Relaxed structures: Cmcm HfGe2(010) on Fm-3m TiN(100)

5 cells of HfGe2(010) on 8 of TiN(100), with [201] along [001]; the film is strained by +1.4% and +0.2% in the plane and −0.6% along its normal. The learned potential PET-MAD placed the film on the substrate, for up to three pairs of terminations. DFT then relaxed up to 6 Å on each side of the interface, with the rest of the substrate held and the rest of the film rigid, and the same atoms of each slab alone.

The interface (40 Ge, 20 Hf, 48 N and 48 Ti atoms), relaxed in r2SCAN+rVV10:
156
Lattice="5.9858 5.9858 0 -5.9858 5.9858 0 0 0 40.32" pbc="T T F"
N -2.991 2.993 7.449
N 0.001 2.993 7.449
N -5.984 5.985 7.449
N -2.992 5.985 7.449
N 0.001 5.985 7.449
N 2.994 5.985 7.449
N -2.992 8.978 7.449
N 0.001 8.978 7.449
Ti -1.496 4.487 7.631
Ti 1.496 4.487 7.631
Ti -4.489 7.48 7.631
Ti -1.496 7.48 7.631
Ti 1.496 7.48 7.631
Ti 4.489 7.48 7.631
Ti -1.496 10.473 7.631
Ti 1.496 10.473 7.631
Ti -0.002 2.991 9.632
Ti 2.991 2.991 9.632
N -1.497 4.488 9.612
N 1.496 4.488 9.612
Ti -2.995 5.984 9.632
Ti -0.002 5.984 9.632
Ti 2.991 5.984 9.632
Ti 5.984 5.984 9.632
N -4.49 7.481 9.612
N -1.497 7.481 9.612
N 1.496 7.481 9.612
N 4.489 7.481 9.612
Ti -0.002 8.977 9.632
Ti 2.991 8.977 9.632
N -1.497 10.473 9.612
N 1.496 10.473 9.612
Ti 1.494 1.496 11.712
N -0.001 2.992 11.742
N 2.992 2.992 11.742
Ti -1.499 4.489 11.712
Ti 1.494 4.489 11.712
Ti 4.487 4.489 11.712
N -2.993 5.984 11.742
N -0.001 5.984 11.742
N 2.992 5.984 11.742
N 5.985 5.984 11.742
Ti -1.499 7.482 11.712
Ti 1.494 7.482 11.712
Ti 4.487 7.482 11.712
N -0.001 8.977 11.742
N 2.992 8.977 11.742
Ti 1.494 10.475 11.712
N 1.495 1.496 13.792
Ti -0.04 3.004 13.841
Ti 3.005 3.038 13.841
N -4.482 4.487 13.83
N -1.499 4.489 13.819
N 1.485 4.492 13.83
N 4.487 4.489 13.814
Ti -2.956 5.973 13.841
N -1.494 7.489 13.831
N 4.483 7.474 13.831
Ti -0.016 11.925 13.841
Ti 0.009 5.979 13.866
Ti 2.997 5.988 13.867
N 1.494 7.482 13.874
Ti -0.008 8.976 13.866
Ti 2.98 8.985 13.865
Ti 1.494 1.497 15.848
N -0.015 2.986 15.919
N 2.986 3.001 15.916
Ti -1.498 4.488 15.939
Ti 4.488 4.488 15.932
N -2.982 5.992 15.918
N 0.003 11.962 15.915
Ti -4.445 4.479 15.954
Ti 1.448 4.497 15.954
N -0.005 6.006 16.019
N 2.968 5.984 16.012
Ti 4.478 7.442 15.961
Ti -1.488 7.522 15.96
N 0.02 8.98 16.012
N 2.995 8.957 16.019
Ti 1.494 7.483 16.07
N 1.495 1.496 17.855
Ti -0.086 2.884 17.946
Ti 2.873 3.082 17.933
Ti -5.87 5.896 17.933
Ti -2.91 6.094 17.946
Ti -2.955 3.013 18.114
N -1.498 4.489 18.067
N 4.488 4.489 18.054
Ti 3 5.943 18.099
Ti -0.042 5.964 18.113
Ti -0.011 9.02 18.099
N 1.385 4.441 18.167
N -4.381 4.537 18.167
N 4.53 7.366 18.175
N -1.541 7.598 18.175
N 1.494 7.482 18.271
Ge 1.494 1.496 19.971
Hf 4.988 6.578 20.422
Hf -2 8.387 20.424
Hf 0.58 3.943 20.479
Hf -3.578 5.035 20.479
Hf 1.494 7.482 20.5
Ge 2.875 5.054 20.926
Ge 0.113 9.911 20.927
Ge -2.099 2.884 20.953
Ge -0.899 6.095 20.953
Ge -0.196 2.133 22.605
Ge -2.802 6.846 22.606
Ge 0.933 5.691 22.762
Ge 2.054 9.273 22.762
Ge 4.487 4.489 22.856
Hf 3.333 6.919 23.435
Hf -0.346 8.045 23.435
Hf 2.117 3.29 23.47
Hf -1.499 4.489 23.462
Hf -5.115 5.689 23.47
Ge 1.494 1.497 25.586
Ge -2.098 2.694 25.586
Ge 0.297 3.89 25.588
Ge -3.295 5.087 25.588
Ge 2.691 5.088 25.586
Ge -0.9 6.285 25.586
Ge 5.085 6.284 25.588
Ge 1.494 7.481 25.588
Ge -2.098 8.679 25.588
Ge 0.297 9.877 25.586
Hf -0.304 2.094 27.733
Hf 4.485 4.489 27.733
Hf 0.894 5.686 27.733
Hf -2.698 6.883 27.733
Hf 2.091 9.277 27.733
Ge 2.091 3.292 28.418
Ge -1.501 4.489 28.418
Ge -5.092 5.686 28.418
Ge 3.288 6.883 28.418
Ge -0.304 8.08 28.418
Ge 0.294 3.891 30.313
Ge -3.298 5.088 30.313
Ge 5.083 6.285 30.313
Ge 1.491 7.482 30.313
Ge -2.1 8.68 30.313
Hf 1.491 1.499 30.652
Hf -2.1 2.696 30.652
Hf 2.688 5.09 30.652
Hf -0.903 6.287 30.652
Hf 0.294 9.879 30.652
Ge -0.305 2.104 32.939
Ge 2.095 3.302 32.938
Ge -1.497 4.499 32.938
Ge 4.483 4.498 32.939
Ge -5.088 5.696 32.938
Ge 0.892 5.695 32.939
Ge -2.7 6.892 32.939
Ge 3.292 6.893 32.938
Ge -0.3 8.09 32.938
Ge 2.089 9.287 32.939

The strained slab of Cmcm HfGe2(010) alone (40 Ge and 20 Hf atoms), relaxed in r2SCAN+rVV10:
60
Lattice="5.9858 5.9858 0 -5.9858 5.9858 0 0 0 25.6" pbc="T T F"
Ge -2.079 2.691 6.475
Ge 2.71 5.086 6.474
Ge -0.881 6.283 6.475
Ge -4.473 7.48 6.475
Ge 0.316 9.874 6.474
Hf 0.315 3.889 6.645
Hf -3.277 5.086 6.645
Hf 5.103 6.283 6.645
Hf 1.512 7.48 6.645
Hf -2.08 8.678 6.645
Ge -0.3 2.097 8.696
Ge 4.489 4.491 8.696
Ge 0.898 5.688 8.696
Ge -2.694 6.886 8.696
Ge 2.095 9.28 8.696
Hf 2.095 3.294 9.492
Hf -1.497 4.491 9.492
Hf -5.088 5.688 9.492
Hf 3.292 6.885 9.492
Hf -0.3 8.082 9.492
Ge 1.496 1.499 11.613
Ge -2.096 2.696 11.613
Ge 0.298 3.892 11.614
Ge -3.293 5.089 11.614
Ge 2.693 5.09 11.613
Ge -0.899 6.287 11.613
Ge 5.087 6.287 11.614
Ge 1.495 7.484 11.614
Ge -2.096 8.681 11.614
Ge 0.298 9.879 11.613
Hf -0.302 2.096 13.76
Hf 4.487 4.491 13.76
Hf 0.895 5.688 13.76
Hf -2.696 6.885 13.76
Hf 2.092 9.279 13.76
Ge 2.092 3.294 14.444
Ge -1.499 4.491 14.444
Ge -5.091 5.688 14.444
Ge 3.289 6.885 14.444
Ge -0.302 8.082 14.444
Ge 0.296 3.893 16.339
Ge -3.296 5.09 16.339
Ge 5.084 6.287 16.339
Ge 1.493 7.485 16.339
Ge -2.099 8.682 16.339
Hf 1.493 1.501 16.678
Hf -2.099 2.698 16.678
Hf 2.69 5.092 16.678
Hf -0.902 6.289 16.678
Hf 0.296 9.881 16.678
Ge -0.304 2.106 18.965
Ge 2.096 3.304 18.964
Ge -1.495 4.501 18.964
Ge 4.485 4.5 18.965
Ge -5.087 5.698 18.964
Ge 0.894 5.697 18.965
Ge -2.698 6.894 18.965
Ge 3.293 6.895 18.964
Ge -0.298 8.092 18.964
Ge 2.091 9.289 18.965

The interface (40 Ge, 20 Hf, 48 N and 48 Ti atoms), relaxed in r2SCAN+rVV10:
156
Lattice="5.9858 5.9858 0 -5.9858 5.9858 0 0 0 40.32" pbc="T T F"
N -2.991 2.993 7.301
N 0.001 2.993 7.301
N -5.984 5.985 7.301
N -2.992 5.985 7.301
N 0.001 5.985 7.301
N 2.994 5.985 7.301
N -2.992 8.978 7.301
N 0.001 8.978 7.301
Ti -1.496 4.487 7.483
Ti 1.496 4.487 7.483
Ti -4.489 7.48 7.483
Ti -1.496 7.48 7.483
Ti 1.496 7.48 7.483
Ti 4.489 7.48 7.483
Ti -1.496 10.473 7.483
Ti 1.496 10.473 7.483
Ti -0.002 2.991 9.485
Ti 2.991 2.991 9.485
N -1.497 4.488 9.464
N 1.496 4.488 9.464
Ti -2.995 5.984 9.485
Ti -0.002 5.984 9.485
Ti 2.991 5.984 9.485
Ti 5.984 5.984 9.485
N -4.49 7.481 9.464
N -1.497 7.481 9.464
N 1.496 7.481 9.464
N 4.489 7.481 9.464
Ti -0.002 8.977 9.485
Ti 2.991 8.977 9.485
N -1.497 10.473 9.464
N 1.496 10.473 9.464
Ti 1.494 1.496 11.565
N -0.001 2.992 11.594
N 2.992 2.992 11.594
Ti -1.499 4.489 11.565
Ti 1.494 4.489 11.565
Ti 4.487 4.489 11.565
N -2.993 5.984 11.594
N -0.001 5.984 11.594
N 2.992 5.984 11.594
N 5.985 5.984 11.594
Ti -1.499 7.482 11.565
Ti 1.494 7.482 11.565
Ti 4.487 7.482 11.565
N -0.001 8.977 11.594
N 2.992 8.977 11.594
Ti 1.494 10.475 11.565
N 1.493 1.498 13.687
Ti 0.013 2.993 13.707
Ti 2.991 2.992 13.727
N -4.484 4.484 13.688
N -1.503 4.482 13.688
N 1.497 4.489 13.687
Ti -2.993 6 13.708
Ti -0.002 5.985 13.746
Ti 2.99 5.97 13.708
Ti 5.984 5.984 13.745
N -1.5 7.481 13.687
N 1.499 7.489 13.687
N 4.48 7.486 13.688
Ti -0.017 8.977 13.708
Ti 2.991 8.978 13.693
N -1.497 10.473 13.687
Ti 1.479 1.482 15.844
Ti -4.46 4.467 15.847
Ti -1.524 4.456 15.845
Ti 1.481 4.503 15.842
Ti 4.503 4.502 15.844
Ti -1.486 7.465 15.842
Ti 1.52 7.514 15.845
Ti 4.457 7.504 15.847
N 2.991 8.978 15.836
N 0 2.991 15.871
N 2.991 2.992 15.899
N -2.994 5.987 15.871
N -0.002 5.985 15.86
N 2.99 5.982 15.871
N 5.984 5.985 15.859
N -0.004 8.978 15.871
N 1.45 1.502 17.866
N -4.456 4.511 17.887
N -1.477 4.455 17.887
N 1.501 4.53 17.869
Ti -0.002 5.985 17.928
Ti 5.984 5.985 17.931
N -1.504 7.439 17.869
N 1.473 7.515 17.887
N 4.453 7.459 17.887
N -1.454 10.467 17.866
Ti -0.007 2.992 18.056
Ti 2.991 2.992 18.064
Ti -2.994 5.984 18.062
Ti 2.99 5.986 18.061
Ti 0.003 8.978 18.054
Ti 2.991 8.978 18.527
Ge 1.187 3.536 20.643
Ge 3.536 4.794 20.623
Ge -0.002 5.984 20.609
Ge 5.984 5.983 20.617
Ge -3.539 7.173 20.623
Ge -1.19 8.431 20.643
Ge -1.18 2.452 20.65
Ge -2.457 4.809 20.659
Ge 2.453 7.158 20.658
Ge 1.177 9.515 20.651
Hf -0.605 4.209 22.81
Hf -4.215 5.38 22.807
Hf 4.212 6.587 22.807
Hf 0.602 7.758 22.81
Hf 2.991 2.99 22.851
Ge 2.992 8.977 23.433
Ge 0.603 1.807 23.461
Ge 1.806 5.381 23.458
Ge -1.808 6.586 23.458
Ge -0.606 10.16 23.461
Ge -1.199 2.392 25.25
Ge 3.59 4.786 25.25
Ge -0.001 5.984 25.25
Ge -3.593 7.181 25.25
Ge 1.196 9.575 25.25
Hf 1.196 3.59 25.934
Hf -2.396 4.787 25.934
Hf 5.985 5.984 25.934
Hf 2.393 7.181 25.934
Hf -1.198 8.378 25.934
Ge 0.598 1.793 28.079
Ge -0.599 4.187 28.081
Ge -4.191 5.384 28.081
Ge 1.795 5.385 28.079
Ge -1.796 6.582 28.079
Ge 4.189 6.581 28.081
Ge 0.598 7.778 28.081
Ge -2.993 8.975 28.081
Ge 2.992 8.976 28.079
Ge -0.599 10.173 28.079
Hf -1.201 2.388 30.208
Hf 3.588 4.782 30.208
Hf -0.004 5.979 30.208
Hf -3.595 7.176 30.208
Hf 1.193 9.57 30.208
Ge 1.192 3.587 30.91
Ge -2.399 4.784 30.91
Ge 5.981 5.981 30.91
Ge 2.389 7.178 30.91
Ge -1.202 8.376 30.91
Hf 0.595 1.792 32.883
Hf 1.792 5.383 32.883
Hf -1.799 6.58 32.883
Hf 2.989 8.975 32.883
Hf -0.602 10.172 32.883
Ge -0.599 4.184 33.055
Ge -4.191 5.382 33.055
Ge 4.19 6.579 33.055
Ge 0.598 7.776 33.055
Ge -2.993 8.973 33.055

The strained slab of Cmcm HfGe2(010) alone (40 Ge and 20 Hf atoms), relaxed in r2SCAN+rVV10:
60
Lattice="5.9858 5.9858 0 -5.9858 5.9858 0 0 0 25.6" pbc="T T F"
Ge 1.198 3.588 6.454
Ge -2.393 4.784 6.462
Ge 2.395 7.177 6.46
Ge -1.196 8.377 6.464
Ge 0 11.969 6.457
Ge -1.197 2.39 6.64
Ge 3.593 4.786 6.639
Ge 0 5.981 6.636
Ge -3.591 7.181 6.636
Ge 1.198 9.573 6.633
Hf -0.598 4.186 8.835
Hf -4.189 5.383 8.834
Hf 4.191 6.58 8.837
Hf 0.599 7.778 8.835
Hf -2.992 8.975 8.835
Ge 0.6 1.792 9.308
Ge 1.797 5.383 9.309
Ge -1.795 6.581 9.311
Ge 2.994 8.975 9.31
Ge -0.597 10.172 9.31
Ge -1.196 2.39 11.166
Ge 3.593 4.784 11.166
Ge 0.001 5.982 11.166
Ge -3.59 7.179 11.166
Ge 1.198 9.573 11.166
Hf 1.198 3.588 11.85
Hf -2.393 4.785 11.85
Hf 2.395 7.179 11.85
Hf -1.196 8.376 11.85
Hf 0.001 11.968 11.85
Ge 0.6 1.791 13.995
Ge -0.597 4.185 13.997
Ge -4.188 5.382 13.997
Ge 1.798 5.383 13.995
Ge -1.794 6.58 13.995
Ge 4.192 6.579 13.997
Ge 0.6 7.776 13.997
Ge -2.991 8.973 13.997
Ge 2.995 8.974 13.995
Ge -0.597 10.171 13.995
Hf -1.199 2.386 16.123
Hf 3.59 4.78 16.123
Hf -0.001 5.977 16.123
Hf -3.593 7.174 16.123
Hf 1.196 9.569 16.123
Ge 1.195 3.585 16.826
Ge -2.397 4.782 16.826
Ge 2.392 7.176 16.826
Ge -1.2 8.374 16.826
Ge -0.003 11.965 16.826
Hf 0.597 1.79 18.799
Hf 1.794 5.381 18.799
Hf -1.797 6.579 18.799
Hf 2.992 8.973 18.799
Hf -0.6 10.17 18.799
Ge -0.597 4.183 18.971
Ge -4.188 5.38 18.971
Ge 4.192 6.577 18.971
Ge 0.6 7.774 18.971
Ge -2.991 8.971 18.971
